Relaxed structures: amorphous Tb0.9Hf0.1O1.55 on GaN

The learned potential PET-MAD made the insulator by melting and quenching. DFT then relaxed each cell, the stacks only partly.

A periodic stack with two interfaces, and hydrogen caps where the channel is cut (Ga120H18Hf4N120O71Tb36), relaxed in r2SCAN:
369
Lattice="9.5674 5.5237 0 -9.5674 5.5237 0 0 0 45.6155" pbc="T T T"
Ga 1.595 2.721 0.048
Ga 4.731 2.844 0.014
Ga -6.31 5.56 0.024
Ga 0.064 5.558 0.032
Ga 3.182 5.587 0.036
Ga -4.735 2.785 0.129
Ga 1.573 8.335 0.12
N -0.024 1.845 0.639
N -1.576 4.645 0.585
N 1.629 4.592 0.646
N 4.791 4.684 0.642
N -3.232 7.408 0.606
N -1.583 10.116 0.587
N -3.13 1.842 0.661
N 3.202 1.855 0.68
N -4.728 4.636 0.67
N -7.944 4.675 0.657
N -0.038 7.39 0.655
N 3.192 7.414 0.676
Ga -3.171 1.835 2.598
Ga -0.009 1.84 2.588
Ga -7.969 4.622 2.603
Ga -4.774 4.614 2.61
Ga -1.596 4.606 2.567
Ga 1.601 4.599 2.602
Ga 4.788 4.616 2.591
Ga -6.374 7.366 2.609
Ga -3.194 7.371 2.57
Ga -0.016 7.369 2.598
Ga 3.189 7.368 2.621
Ga -1.594 10.121 2.562
N 0 0 3.237
N -4.784 2.762 3.237
N -1.595 2.762 3.237
N 1.595 2.762 3.237
N 4.784 2.762 3.237
N -6.378 5.524 3.237
N -3.189 5.524 3.237
N 0 5.524 3.237
N 3.189 5.524 3.237
N 6.378 5.524 3.237
N -1.595 8.286 3.237
N 1.595 8.286 3.237
Ga 0 0 5.194
Ga -4.784 2.762 5.194
Ga -1.595 2.762 5.194
Ga 1.595 2.762 5.194
Ga 4.784 2.762 5.194
Ga -6.378 5.524 5.194
Ga -3.189 5.524 5.194
Ga 0 5.524 5.194
Ga 3.189 5.524 5.194
Ga 6.378 5.524 5.194
Ga -1.595 8.286 5.194
Ga 1.595 8.286 5.194
N -3.189 1.841 5.834
N 0 1.841 5.834
N 3.189 1.841 5.834
N -7.973 4.603 5.834
N -4.784 4.603 5.834
N -1.595 4.603 5.834
N 1.595 4.603 5.834
N 4.784 4.603 5.834
N 7.973 4.603 5.834
N -3.189 7.365 5.834
N 0 7.365 5.834
N 3.189 7.365 5.834
Ga -3.189 1.841 7.791
Ga 0 1.841 7.791
Ga 3.189 1.841 7.791
Ga -7.973 4.603 7.791
Ga -4.784 4.603 7.791
Ga -1.595 4.603 7.791
Ga 1.595 4.603 7.791
Ga 4.784 4.603 7.791
Ga 7.973 4.603 7.791
Ga -3.189 7.365 7.791
Ga 0 7.365 7.791
Ga 3.189 7.365 7.791
N 0 0 8.432
N -4.784 2.762 8.432
N -1.595 2.762 8.432
N 1.595 2.762 8.432
N 4.784 2.762 8.432
N -6.378 5.524 8.432
N -3.189 5.524 8.432
N 0 5.524 8.432
N 3.189 5.524 8.432
N 6.378 5.524 8.432
N -1.595 8.286 8.432
N 1.595 8.286 8.432
Ga 0 0 10.389
Ga -4.784 2.762 10.389
Ga -1.595 2.762 10.389
Ga 1.595 2.762 10.389
Ga 4.784 2.762 10.389
Ga -6.378 5.524 10.389
Ga -3.189 5.524 10.389
Ga 0 5.524 10.389
Ga 3.189 5.524 10.389
Ga 6.378 5.524 10.389
Ga -1.595 8.286 10.389
Ga 1.595 8.286 10.389
N -3.189 1.841 11.029
N 0 1.841 11.029
N 3.189 1.841 11.029
N -7.973 4.603 11.029
N -4.784 4.603 11.029
N -1.595 4.603 11.029
N 1.595 4.603 11.029
N 4.784 4.603 11.029
N 7.973 4.603 11.029
N -3.189 7.365 11.029
N 0 7.365 11.029
N 3.189 7.365 11.029
H -3.189 1.841 12.049
H 0 1.841 12.049
H 3.189 1.841 12.049
H -7.973 4.603 12.049
H -1.595 4.603 12.049
H 4.784 4.603 12.049
H -3.189 7.365 12.049
H 0 7.365 12.049
H 3.189 7.365 12.049
H -3.189 1.841 16.009
H 0 1.841 16.009
H 3.189 1.841 16.009
H -7.973 4.603 16.009
H -1.595 4.603 16.009
H 4.784 4.603 16.009
H -3.189 7.365 16.009
H 0 7.365 16.009
H 3.189 7.365 16.009
N -3.189 1.841 17.029
N 0 1.841 17.029
N 3.189 1.841 17.029
N -7.973 4.603 17.029
N -4.784 4.603 17.029
N -1.595 4.603 17.029
N 1.595 4.603 17.029
N 4.784 4.603 17.029
N 7.973 4.603 17.029
N -3.189 7.365 17.029
N 0 7.365 17.029
N 3.189 7.365 17.029
Ga 0 0 17.669
Ga -4.784 2.762 17.669
Ga -1.595 2.762 17.669
Ga 1.595 2.762 17.669
Ga 4.784 2.762 17.669
Ga -6.378 5.524 17.669
Ga -3.189 5.524 17.669
Ga 0 5.524 17.669
Ga 3.189 5.524 17.669
Ga 6.378 5.524 17.669
Ga -1.595 8.286 17.669
Ga 1.595 8.286 17.669
N 0 0 19.626
N -4.784 2.762 19.626
N -1.595 2.762 19.626
N 1.595 2.762 19.626
N 4.784 2.762 19.626
N -6.378 5.524 19.626
N -3.189 5.524 19.626
N 0 5.524 19.626
N 3.189 5.524 19.626
N 6.378 5.524 19.626
N -1.595 8.286 19.626
N 1.595 8.286 19.626
Ga -3.189 1.841 20.266
Ga 0 1.841 20.266
Ga 3.189 1.841 20.266
Ga -7.973 4.603 20.266
Ga -4.784 4.603 20.266
Ga -1.595 4.603 20.266
Ga 1.595 4.603 20.266
Ga 4.784 4.603 20.266
Ga 7.973 4.603 20.266
Ga -3.189 7.365 20.266
Ga 0 7.365 20.266
Ga 3.189 7.365 20.266
N -3.189 1.841 22.223
N 0 1.841 22.223
N 3.189 1.841 22.223
N -7.973 4.603 22.223
N -4.784 4.603 22.223
N -1.595 4.603 22.223
N 1.595 4.603 22.223
N 4.784 4.603 22.223
N 7.973 4.603 22.223
N -3.189 7.365 22.223
N 0 7.365 22.223
N 3.189 7.365 22.223
Ga 0 0 22.863
Ga -4.784 2.762 22.863
Ga -1.595 2.762 22.863
Ga 1.595 2.762 22.863
Ga 4.784 2.762 22.863
Ga -6.378 5.524 22.863
Ga -3.189 5.524 22.863
Ga 0 5.524 22.863
Ga 3.189 5.524 22.863
Ga 6.378 5.524 22.863
Ga -1.595 8.286 22.863
Ga 1.595 8.286 22.863
N 0 0 24.82
N -4.784 2.762 24.82
N -1.595 2.762 24.82
N 1.595 2.762 24.82
N 4.784 2.762 24.82
N -6.378 5.524 24.82
N -3.189 5.524 24.82
N 0 5.524 24.82
N 3.189 5.524 24.82
N 6.378 5.524 24.82
N -1.595 8.286 24.82
N 1.595 8.286 24.82
Ga -3.192 1.845 25.431
Ga -0.006 1.837 25.463
Ga -7.976 4.604 25.468
Ga -4.79 4.606 25.479
Ga -1.593 4.607 25.487
Ga 1.591 4.612 25.477
Ga 4.775 4.595 25.461
Ga -6.373 7.361 25.48
Ga -3.19 7.364 25.48
Ga -0.004 7.356 25.475
Ga 3.195 7.353 25.47
Ga -1.591 10.114 25.473
N 6.356 7.357 27.349
N -0.032 1.818 27.409
N -4.825 4.592 27.432
N 1.587 4.603 27.421
N 4.776 4.56 27.397
N -6.381 7.342 27.438
N -3.191 7.332 27.421
N 0.004 7.316 27.417
N 3.207 7.31 27.419
N -1.607 10.072 27.428
N 1.56 10.104 27.413
N -1.601 4.592 27.453
Ga 6.361 5.517 27.94
Ga -1.64 2.739 28.021
Ga 1.575 2.753 27.998
Ga 1.605 8.243 27.99
Ga 4.778 8.263 28.027
Ga -6.434 5.506 28.1
Ga -3.22 5.5 28.077
Ga 0 5.49 28.132
Ga 3.212 5.465 28.104
Ga -4.771 8.249 28.086
Ga -1.578 8.211 28.103
Ga -0.038 11.021 28.06
O 1.488 2.781 29.821
O 6.323 5.631 29.777
O 1.707 8.155 29.821
O -1.801 2.579 29.866
O -4.64 2.748 29.881
O -6.601 5.385 29.947
O -3.311 5.442 29.921
O 9.498 5.538 29.924
O -1.578 8.034 29.939
O -4.7 8.33 29.934
O 3.199 5.285 29.962
O 0.011 5.508 30.02
Tb -0.046 1.9 31.002
Hf 6.276 7.23 30.989
Tb -3.026 9.296 31.001
Tb -4.966 4.587 31.101
Tb 1.703 6.392 31.062
Tb 1.304 9.819 31.098
Tb 3.121 3.369 31.164
Tb -1.744 6.067 31.253
O 6.457 5.612 32.315
O -1.835 2.346 32.464
O 4.734 7.844 32.486
O 1.568 2.288 32.587
O -2.007 7.862 32.601
O 4.826 3.512 32.691
O -6.645 4.773 32.676
O 1.326 7.939 32.69
O 2.48 5.052 32.776
O -3.666 5.481 32.77
O 0.001 10.596 32.896
O -0.884 4.953 33.207
Tb 4.606 5.675 33.499
Tb -3.795 7.456 33.772
Tb 0.84 3.966 33.912
Tb -0.388 8.559 33.946
Tb -2.767 3.765 33.959
Tb -7.825 6.102 34.038
Tb 7.873 6.095 33.986
Tb 3.11 8.512 33.988
O 6.15 7.107 34.769
O -2.337 9.575 34.895
O 0.037 1.772 34.955
O -5.95 6.913 35.033
O 1.515 9.546 35.247
O 3.508 6.537 35.334
O -4.923 3.967 35.532
O -3.264 6.71 35.858
O -1.991 3.874 36.049
O -0.553 7.634 35.986
O 0.94 4.393 36.129
Hf -4.964 5.815 36.266
Tb 5.428 7.611 36.73
Tb 3.028 4.93 36.829
Tb -0.964 5.64 36.863
Tb -2.549 8.728 36.889
Tb -0.36 2.467 37.007
Tb 1.057 8.542 37.164
O 5.04 3.993 37.539
O -2.225 1.464 37.739
O 3.849 6.471 38.131
O -5.321 6.174 38.159
O -0.696 9.473 38.293
O 0.962 1.21 38.44
O 0.751 6.585 38.433
O -2.261 6.797 38.386
O -4.267 3.337 38.73
O -0.704 4.077 38.715
O 2.444 3.918 38.843
O 1.975 9.483 38.979
Tb -3.596 5.325 39.376
Tb 2.962 1.719 39.624
Tb 4.575 4.746 39.611
Hf 0.424 10.762 39.615
Hf 0.874 4.919 39.715
Tb 3.459 7.96 39.69
Tb -2.441 2.187 39.763
Tb -1.029 7.853 39.864
O 5.411 6.585 40.587
O -1.098 0.655 40.791
O 2.612 5.841 40.893
O -2.746 8.797 40.917
O -4.814 6.066 40.991
O 3.963 3.174 41.072
O -2.794 4.023 41.103
O -7.937 6.193 41.053
O -0.297 6.181 41.061
O 0.242 9.184 41.242
O 0.648 3.689 41.389
O 3.312 8.527 41.835
Tb -3.946 7.645 42.411
Tb 0.026 1.856 42.456
Tb 1.344 6.999 42.452
Tb -1.644 10.011 42.465
Tb -4.562 4.401 42.554
Tb -1.288 4.845 42.608
Tb 2.645 3.917 42.662
Tb -7.715 4.649 42.675
Tb 4.791 6.624 42.709
O -1.41 2.926 43.7
O 6.411 5.563 43.697
O -3.107 5.676 43.66
O -1.948 8.246 43.67
O 0.012 11.024 43.709
O 1.572 2.492 43.841
O 4.41 3.124 43.834
O -6.061 5.471 43.807
O 0.327 5.619 43.817
O 3.075 5.806 43.765
O -4.436 2.76 43.946
O 1.377 8.491 43.948
Ga -1.63 8.273 45.502
Ga 0.009 0.009 45.611
Ga -1.587 2.789 45.553
Ga 6.405 5.546 45.573
Ga -3.175 5.581 45.578

A periodic stack with two interfaces, and hydrogen caps where the channel is cut (Ga120H18Hf4N120O71Tb36), relaxed in r2SCAN:
369
Lattice="9.5674 5.5237 0 -9.5674 5.5237 0 0 0 45.6693" pbc="T T T"
Ga -4.819 2.805 0.016
Ga -1.6 2.767 0.029
Ga 4.768 2.8 0.025
Ga -3.165 5.546 0.009
Ga 6.385 5.578 -0.004
Ga -1.642 8.335 0.086
N -3.212 1.883 0.637
N 0.003 1.867 0.629
N 3.188 1.864 0.648
N -7.976 4.628 0.576
N -1.585 4.603 0.644
N 1.615 4.624 0.606
N 4.774 4.663 0.602
N -0.047 7.374 0.649
N 3.128 7.442 0.622
N -4.763 4.633 0.658
N 7.967 4.659 0.669
N -3.228 7.382 0.665
Ga -3.193 1.848 2.593
Ga 0.003 1.844 2.586
Ga 3.188 1.843 2.591
Ga -7.972 4.603 2.556
Ga -4.781 4.609 2.593
Ga -1.593 4.604 2.593
Ga 1.599 4.605 2.57
Ga 4.781 4.614 2.575
Ga 7.974 4.615 2.604
Ga -3.198 7.364 2.605
Ga 0 7.366 2.592
Ga 3.176 7.378 2.577
N 0 0 3.237
N -4.784 2.762 3.237
N -1.595 2.762 3.237
N 1.595 2.762 3.237
N 4.784 2.762 3.237
N -6.378 5.524 3.237
N -3.189 5.524 3.237
N 0 5.524 3.237
N 3.189 5.524 3.237
N 6.378 5.524 3.237
N -1.595 8.286 3.237
N 1.595 8.286 3.237
Ga 0 0 5.194
Ga -4.784 2.762 5.194
Ga -1.595 2.762 5.194
Ga 1.595 2.762 5.194
Ga 4.784 2.762 5.194
Ga -6.378 5.524 5.194
Ga -3.189 5.524 5.194
Ga 0 5.524 5.194
Ga 3.189 5.524 5.194
Ga 6.378 5.524 5.194
Ga -1.595 8.286 5.194
Ga 1.595 8.286 5.194
N -3.189 1.841 5.835
N 0 1.841 5.835
N 3.189 1.841 5.835
N -7.973 4.603 5.835
N -4.784 4.603 5.835
N -1.595 4.603 5.835
N 1.595 4.603 5.835
N 4.784 4.603 5.835
N 7.973 4.603 5.835
N -3.189 7.365 5.835
N 0 7.365 5.835
N 3.189 7.365 5.835
Ga -3.189 1.841 7.792
Ga 0 1.841 7.792
Ga 3.189 1.841 7.792
Ga -7.973 4.603 7.792
Ga -4.784 4.603 7.792
Ga -1.595 4.603 7.792
Ga 1.595 4.603 7.792
Ga 4.784 4.603 7.792
Ga 7.973 4.603 7.792
Ga -3.189 7.365 7.792
Ga 0 7.365 7.792
Ga 3.189 7.365 7.792
N 0 0 8.432
N -4.784 2.762 8.432
N -1.595 2.762 8.432
N 1.595 2.762 8.432
N 4.784 2.762 8.432
N -6.378 5.524 8.432
N -3.189 5.524 8.432
N 0 5.524 8.432
N 3.189 5.524 8.432
N 6.378 5.524 8.432
N -1.595 8.286 8.432
N 1.595 8.286 8.432
Ga 0 0 10.389
Ga -4.784 2.762 10.389
Ga -1.595 2.762 10.389
Ga 1.595 2.762 10.389
Ga 4.784 2.762 10.389
Ga -6.378 5.524 10.389
Ga -3.189 5.524 10.389
Ga 0 5.524 10.389
Ga 3.189 5.524 10.389
Ga 6.378 5.524 10.389
Ga -1.595 8.286 10.389
Ga 1.595 8.286 10.389
N -3.189 1.841 11.029
N 0 1.841 11.029
N 3.189 1.841 11.029
N -7.973 4.603 11.029
N -4.784 4.603 11.029
N -1.595 4.603 11.029
N 1.595 4.603 11.029
N 4.784 4.603 11.029
N 7.973 4.603 11.029
N -3.189 7.365 11.029
N 0 7.365 11.029
N 3.189 7.365 11.029
H -3.189 1.841 12.049
H 0 1.841 12.049
H 3.189 1.841 12.049
H -7.973 4.603 12.049
H -1.595 4.603 12.049
H 4.784 4.603 12.049
H -3.189 7.365 12.049
H 0 7.365 12.049
H 3.189 7.365 12.049
H -3.189 1.841 16.009
H 0 1.841 16.009
H 3.189 1.841 16.009
H -7.973 4.603 16.009
H -1.595 4.603 16.009
H 4.784 4.603 16.009
H -3.189 7.365 16.009
H 0 7.365 16.009
H 3.189 7.365 16.009
N -3.189 1.841 17.029
N 0 1.841 17.029
N 3.189 1.841 17.029
N -7.973 4.603 17.029
N -4.784 4.603 17.029
N -1.595 4.603 17.029
N 1.595 4.603 17.029
N 4.784 4.603 17.029
N 7.973 4.603 17.029
N -3.189 7.365 17.029
N 0 7.365 17.029
N 3.189 7.365 17.029
Ga 0 0 17.669
Ga -4.784 2.762 17.669
Ga -1.595 2.762 17.669
Ga 1.595 2.762 17.669
Ga 4.784 2.762 17.669
Ga -6.378 5.524 17.669
Ga -3.189 5.524 17.669
Ga 0 5.524 17.669
Ga 3.189 5.524 17.669
Ga 6.378 5.524 17.669
Ga -1.595 8.286 17.669
Ga 1.595 8.286 17.669
N 0 0 19.626
N -4.784 2.762 19.626
N -1.595 2.762 19.626
N 1.595 2.762 19.626
N 4.784 2.762 19.626
N -6.378 5.524 19.626
N -3.189 5.524 19.626
N 0 5.524 19.626
N 3.189 5.524 19.626
N 6.378 5.524 19.626
N -1.595 8.286 19.626
N 1.595 8.286 19.626
Ga -3.189 1.841 20.266
Ga 0 1.841 20.266
Ga 3.189 1.841 20.266
Ga -7.973 4.603 20.266
Ga -4.784 4.603 20.266
Ga -1.595 4.603 20.266
Ga 1.595 4.603 20.266
Ga 4.784 4.603 20.266
Ga 7.973 4.603 20.266
Ga -3.189 7.365 20.266
Ga 0 7.365 20.266
Ga 3.189 7.365 20.266
N -3.189 1.841 22.223
N 0 1.841 22.223
N 3.189 1.841 22.223
N -7.973 4.603 22.223
N -4.784 4.603 22.223
N -1.595 4.603 22.223
N 1.595 4.603 22.223
N 4.784 4.603 22.223
N 7.973 4.603 22.223
N -3.189 7.365 22.223
N 0 7.365 22.223
N 3.189 7.365 22.223
Ga 0 0 22.863
Ga -4.784 2.762 22.863
Ga -1.595 2.762 22.863
Ga 1.595 2.762 22.863
Ga 4.784 2.762 22.863
Ga -6.378 5.524 22.863
Ga -3.189 5.524 22.863
Ga 0 5.524 22.863
Ga 3.189 5.524 22.863
Ga 6.378 5.524 22.863
Ga -1.595 8.286 22.863
Ga 1.595 8.286 22.863
N 0 0 24.82
N -4.784 2.762 24.82
N -1.595 2.762 24.82
N 1.595 2.762 24.82
N 4.784 2.762 24.82
N -6.378 5.524 24.82
N -3.189 5.524 24.82
N 0 5.524 24.82
N 3.189 5.524 24.82
N 6.378 5.524 24.82
N -1.595 8.286 24.82
N 1.595 8.286 24.82
Ga -3.162 1.825 25.407
Ga -4.788 4.63 25.432
Ga 3.16 7.347 25.418
Ga 0.009 1.829 25.487
Ga 3.188 1.85 25.511
Ga -1.583 4.605 25.49
Ga 1.587 4.591 25.461
Ga 4.788 4.59 25.453
Ga -3.181 7.371 25.506
Ga -0.001 7.376 25.503
Ga -1.585 10.117 25.501
Ga 1.586 10.121 25.5
N 0.007 1.794 27.422
N 4.803 4.549 27.377
N -4.8 4.582 27.421
N 1.595 4.569 27.385
N 3.193 7.302 27.386
N 6.397 7.334 27.364
N -1.592 10.103 27.445
N -1.553 4.594 27.453
N -3.164 7.324 27.463
N -6.376 7.356 27.486
N 0.036 7.395 27.453
N 1.592 10.084 27.453
Ga 4.79 8.235 27.643
Ga 3.205 5.433 27.994
Ga 6.371 5.483 28.026
Ga -1.58 2.723 28.057
Ga 1.554 2.755 28.128
Ga -6.422 5.503 28.103
Ga -3.169 5.474 28.076
Ga 0.062 5.56 28.061
Ga -4.742 8.261 28.112
Ga 1.648 8.256 28.148
Ga -1.568 8.281 28.209
Ga -0.001 11.014 28.151
O 3.257 5.33 29.815
O 6.189 5.571 29.839
O -1.674 2.59 29.856
O -3.333 5.253 29.902
O -6.47 5.431 29.941
O 0.363 5.681 29.878
O 1.418 2.796 29.965
O 4.862 2.809 29.986
O 2.083 8.13 29.97
O -1.593 8.169 30.014
O -0.053 10.899 29.98
Tb -0.336 3.911 31.044
Tb 3.047 1.84 31.069
Tb -5.011 4.157 31.13
Hf 4.781 4.729 31.101
Hf 1.898 6.322 31.136
Tb 7.866 6.285 31.157
Tb -2.799 6.856 31.185
Tb 1.025 9.559 31.471
O 3.701 6.178 32.152
O -4.685 6.041 32.322
O 4.04 3.38 32.391
O 1.275 4.758 32.423
O 0.864 7.545 32.366
O -3.941 2.86 32.493
O 6.293 5.159 32.488
O -1.561 5.486 32.478
O -0.953 2.484 32.59
O -6.644 4.309 32.647
O -0.512 10.564 32.805
O 2.128 1.443 33.14
Tb -2.531 3.886 33.797
Tb 5.135 6.673 33.771
Tb 2.555 3.527 34.002
Hf -5.953 5.677 33.952
Tb 0.099 6.166 33.953
Tb -0.113 1.263 34.165
Tb -2.015 9.672 34.201
O -2.381 1.92 34.824
O -0.777 7.991 35.029
O -4.32 4.873 35.105
O 1.81 5.292 35.174
O 5.751 4.815 35.368
O -1.213 4.858 35.409
O -5.655 7.57 35.36
O -7.246 4.92 35.466
O 1.085 2.484 35.55
O 8.647 5.313 35.703
O 4.418 7.253 35.781
Tb 0.467 9.273 36.408
Tb -2.675 5.945 36.691
Tb -5.483 3.69 36.796
Tb 6.547 6.573 36.783
Tb 5.124 3.326 36.891
Tb 2.833 6.064 36.874
Tb -7.185 6.728 36.883
Tb -0.041 3.684 37.023
O 1.993 7.944 37.382
O -2.62 7.946 37.587
O -1.564 2.359 38.013
O -4.122 5.016 38.055
O -6.897 4.847 38.203
O 1.433 4.849 38.229
O 4.175 4.845 38.181
O -1.386 5.136 38.268
O -5.646 7.541 38.271
O 5.228 7.824 38.311
O 1.129 2.072 38.504
O -0.061 9.773 38.579
O 6.93 5.319 38.694
Tb -0.609 0.837 39.326
Tb -2.836 3.758 39.357
Tb 2.794 3.49 39.475
Tb 1.765 8.697 39.526
Tb -1.881 8.821 39.507
Tb -5.646 5.77 39.666
Tb 0.106 5.571 39.818
Tb 5.107 6.214 39.87
O -0.024 7.637 40.496
O 3.133 7.16 40.567
O 1.539 4.417 41.146
O 4.629 4.376 41.097
O -7.162 4.493 41.131
O -1.375 4.577 41.131
O -4.207 4.824 41.051
O -2.891 1.942 41.155
O 7.902 4.877 41.265
O -6.282 7.322 41.263
O 0 1.632 41.428
O -2.738 7.639 41.41
Tb -7.803 6.081 42.494
Tb -3.273 3.64 42.631
Tb 0.015 3.687 42.566
Tb 6.321 3.912 42.55
Hf 8.041 6.398 42.574
Tb -4.483 6.561 42.56
Tb 2.975 7.872 42.633
Tb 3.135 4.066 42.674
Tb -0.746 7.201 42.675
O 1.16 8.221 43.727
O -0.058 0.171 43.793
O -1.593 2.666 43.785
O 1.677 2.72 43.775
O -4.876 2.889 43.837
O 4.74 2.917 43.814
O -3.038 5.518 43.828
O -0.028 5.477 43.824
O -6.134 5.658 43.83
O 6.573 5.713 43.816
O 3.174 5.887 43.787
O -1.844 8.447 43.954
Ga -0.015 0.024 45.643
Ga 1.609 2.766 45.648
Ga 3.176 5.626 45.63
Ga 1.487 8.309 45.576
Ga -6.337 5.546 45.652
Ga 0.001 5.534 45.665
